Relaxed surfaces of NaSr8Cu2Li2Si4Cl5 (P2/m)

Miller indices refer to the conventional cell with roughly a = 33.9 Å, b = 4.4 Å, c = 7.6 Å, beta = 94.3°. A slab's termination, or an adsorbate's site, needn't be the most stable one. Unless it was free, the lattice is the bulk crystal's, which may come from another functional.

A (31-2) slab (40 Cl, 16 Cu, 16 Li, 8 Na, 32 Si and 64 Sr atoms), relaxed in r2SCAN+rVV10 with the first 87 atoms held:
176
Lattice="11.6078 0 0 0.017 34.4657 0 0 0 29.5858" pbc="T T F"
Li 9.15 5.198 12.036
Sr 6.624 7.137 12.093
Cu 5.001 31.791 12.113
Cu 0.853 23.933 12.209
Sr 9.994 25.899 12.329
Si 10.763 13.13 12.358
Sr 8.297 15.095 12.479
Cl 5.824 17.158 12.574
Si 2.547 31.898 12.619
Cl 1.695 9.309 12.691
Sr 0.051 33.851 12.708
Cl 9.135 1.398 12.772
Sr 6.628 3.41 12.837
Na 3.34 18.631 12.772
Si 4.132 5.364 12.926
Cl 4.984 27.953 12.854
Cl 0.855 20.104 12.971
Sr 9.99 22.166 13.065
Sr 8.293 11.363 13.215
Si 7.524 24.131 13.187
Cu 5.826 13.329 13.336
Cu 1.678 5.47 13.432
Sr 0.055 30.125 13.452
Li 9.137 32.063 13.509
Sr 10.819 7.436 13.553
Li 5.015 24.217 13.633
Sr 2.489 26.158 13.689
Si 3.372 13.433 13.842
Sr 0.877 15.386 13.933
Cl 9.976 17.388 13.997
Si 6.629 32.151 13.954
Cl 5.807 9.489 14.076
Sr 4.163 34.115 14.077
Cl 1.676 1.677 14.181
Na 7.488 18.91 14.181
Sr 10.813 3.706 14.286
Cl 9.169 28.332 14.286
Si 8.347 5.669 14.409
Cl 5 20.432 14.366
Sr 2.491 22.435 14.43
Si 11.604 24.387 14.521
Sr 0.879 11.662 14.674
Li 9.961 13.604 14.73
Sr 4.157 30.384 14.81
Li 5.839 5.758 14.854
Sr 3.313 7.696 14.911
Cu 1.69 32.35 14.931
Cu 9.15 24.492 15.027
Sr 6.683 26.458 15.147
Si 7.453 13.689 15.176
Sr 4.986 15.655 15.298
Cl 2.513 17.717 15.392
Si 10.845 32.457 15.437
Cl 9.993 9.868 15.509
Sr 8.348 34.411 15.526
Cl 5.824 1.957 15.59
Na 0.029 19.19 15.59
Sr 3.317 3.969 15.655
Si 0.821 5.923 15.744
Cl 1.673 28.512 15.672
Cl 9.152 20.663 15.789
Sr 6.679 22.725 15.883
Sr 4.982 11.922 16.034
Si 4.213 24.691 16.005
Cu 9.975 6.03 16.25
Cu 2.515 13.888 16.154
Sr 8.352 30.684 16.27
Li 5.826 32.622 16.327
Sr 7.508 7.995 16.371
Li 1.705 24.776 16.451
Sr 10.786 26.718 16.507
Si 0.061 13.992 16.66
Sr 9.174 15.945 16.751
Cl 6.665 17.947 16.815
Si 3.318 32.71 16.772
Sr 0.835 0.208 16.895
Cl 2.497 10.048 16.894
Cl 9.973 2.237 17
Na 4.177 19.469 17
Sr 7.502 4.265 17.104
Cl 5.858 28.891 17.105
Si 5.037 6.229 17.227
Cl 1.689 20.992 17.184
Sr 10.788 22.994 17.248
Si 8.293 24.946 17.339
Sr 9.176 12.221 17.492
Li 6.65 14.163 17.548
Cu 0.582 12.341 8.11
Si 9.884 12.378 8.335
Sr 7.719 14.457 8.388
Li 4.67 12.634 8.661
Sr 7.575 10.526 9.174
Si 2.376 12.575 9.534
Sr 10.483 29.086 9.485
Sr 11.604 14.697 9.737
Cu 8.073 31.293 9.721
Si 5.771 31.34 9.87
Sr 3.582 33.401 9.895
Cl 9.136 16.732 9.988
Cl 5.166 8.724 10.126
Na 6.701 18.297 10.243
Sr 1.867 21.805 10.202
Cl 4.23 19.737 10.407
Li 8.578 23.588 10.396
Cl 8.255 27.394 10.425
Li 0.71 31.774 10.426
Sr 11.529 10.738 10.451
Si 11.011 23.526 10.482
Cu 9.142 12.809 10.573
Sr 3.326 29.604 10.598
Sr 2.552 6.945 10.805
Si 6.675 12.935 10.964
Sr 5.785 25.666 10.956
Sr 4.1 14.871 11.069
Si 9.924 31.522 11.102
Sr 7.468 33.665 11.305
Cl 1.573 16.835 11.353
Cl 5.041 1.211 11.534
Sr 2.426 3.145 11.505
Cl 8.972 9 11.459
Na 10.685 18.498 11.535
Si 0.151 5.196 11.602
Cl 0.741 27.876 11.624
Sr 4.182 11.099 11.723
Cl 8.193 19.971 11.823
Sr 5.758 21.837 11.772
Si 3.345 23.884 11.772
Li 1.654 13.023 11.904
Sr 7.375 29.74 12.082
Sr 0.807 30.863 17.641
Li 2.521 6.32 17.691
Cu 9.914 32.865 17.723
Cu 5.866 25.039 17.801
Sr 0.018 8.269 17.856
Sr 3.49 27.081 17.895
Si 4.052 14.127 17.967
Cl 10.755 18.092 17.977
Cl 6.821 10.378 18.09
Sr 1.829 16.265 18.095
Sr 5.069 0.553 18.24
Cl 2.663 2.508 18.204
Na 8.272 19.63 18.184
Si 7.491 33.001 18.188
Cl 10.085 28.933 18.343
Cl 5.903 21.213 18.399
Si 9.115 6.496 18.591
Sr 3.456 23.145 18.644
Sr 0.017 4.46 18.653
Sr 1.643 12.409 18.774
Si 0.948 25.283 18.879
Cu 6.653 6.583 19.009
Sr 5.064 31.194 19.016
Sr 4.27 8.663 19.107
Cl 2.827 18.643 19.368
Sr 7.51 27.242 19.364
Si 11.442 33.157 19.396
Cl 10.643 10.653 19.46
Na 0.499 19.905 19.472
Li 10.141 25.142 19.494
Cl 2.61 29.427 19.535
Li 2.259 33.208 19.54
Cl 9.745 21.399 19.599
Cl 6.635 2.694 19.652
Sr 9.138 0.597 19.802
Sr 4.203 4.722 19.895
Si 1.831 6.831 20.038
Sr 7.366 23.356 19.958
Si 5.124 25.441 20.071
Cu 2.82 25.502 20.243
Sr 8.21 8.905 20.389
Sr 0.413 27.724 20.506
Cl 10.279 3.032 20.909
Li 11.17 6.92 20.968
Sr 8.138 4.953 21.165
Si 5.926 7.055 21.236
Cu 3.614 7.104 21.475

A (50-1) slab (20 Cl, 8 Cu, 8 Li, 4 Na, 16 Si and 32 Sr atoms), relaxed in r2SCAN+rVV10 with the first 34 atoms held:
88
Lattice="4.3835 0 0 0 49.0284 0 0 0 27.2309" pbc="T T F"
Cu 2.192 32.791 11.518
Si 0 10.147 11.725
Cl 0 38.205 11.684
Sr 2.192 29.676 11.867
Sr 0 35.002 12.036
Si 2.192 47.503 12.181
Si 0 31.912 12.361
Sr 2.192 44.287 12.612
Sr 0 0.686 12.701
Si 2.192 20.076 12.946
Cl 2.192 41.098 12.883
Li 0 46.559 13.077
Cl 2.192 2.986 13.28
Sr 2.192 16.987 13.276
Cu 0 8.352 13.441
Sr 0 22.312 13.443
Cl 2.192 13.775 13.615
Na 2.192 38.289 13.615
Sr 0 5.238 13.788
Cu 0 19.199 13.79
Sr 2.192 10.563 13.955
Cl 2.192 24.564 13.951
Li 0 30.02 14.154
Si 2.192 7.474 14.285
Cl 2.192 35.481 14.348
Sr 0 26.865 14.53
Sr 2.192 32.292 14.619
Si 0 44.667 14.87
Si 2.192 29.075 15.049
Sr 0 41.576 15.195
Sr 2.192 46.902 15.364
Si 0 17.404 15.506
Cl 0 38.374 15.547
Cu 2.192 43.788 15.713
Si 2.192 25.554 7.895
Sr 2.192 22.475 8.031
Sr 0 27.659 8.173
Li 0 35.233 8.517
Cl 2.192 19.561 8.57
Cu 0 24.668 8.555
Cl 2.192 29.976 8.765
Cl 2.192 40.469 9.243
Sr 0 32.224 9.311
Sr 2.192 37.699 9.594
Si 0 1.06 9.701
Si 2.192 34.564 9.764
Sr 2.192 3.179 9.994
Sr 0 46.996 9.951
Si 0 22.928 10.283
Cu 2.192 0.187 10.395
Li 2.192 10.854 10.443
Sr 0 19.492 10.534
Cl 0 43.973 10.583
Cl 0 5.509 10.693
Na 0 41.182 10.652
Sr 2.192 25.153 10.907
Li 2.192 21.868 11.091
Sr 2.192 7.814 11.225
Sr 0 13.307 11.35
Cl 0 16.294 11.261
Cl 0 27.468 11.411
Cl 0 0.103 15.777
Sr 0 14.25 15.866
Cl 0 11.23 15.985
Sr 2.192 19.749 16
Li 2.192 5.682 16.184
Na 0 35.666 16.282
Sr 2.192 2.407 16.377
Sr 0 8.031 16.557
Cl 0 22.016 16.552
Cl 0 32.924 16.695
Li 2.192 16.704 16.806
Cu 2.192 27.315 16.813
Si 0 4.711 17.063
Sr 2.192 24.322 17.213
Sr 0 29.496 17.401
Si 0 26.42 17.505
Si 2.192 42.013 17.464
Sr 2.192 38.894 17.771
Sr 0 44.338 17.923
Cl 2.192 35.985 17.95
Cl 2.192 46.559 18.47
Na 2.192 33.316 18.581
Cu 0 2.804 18.667
Li 0 41.316 18.742
Sr 0 48.838 19.091
Si 2.192 1.873 19.347
Sr 2.192 4.903 19.313
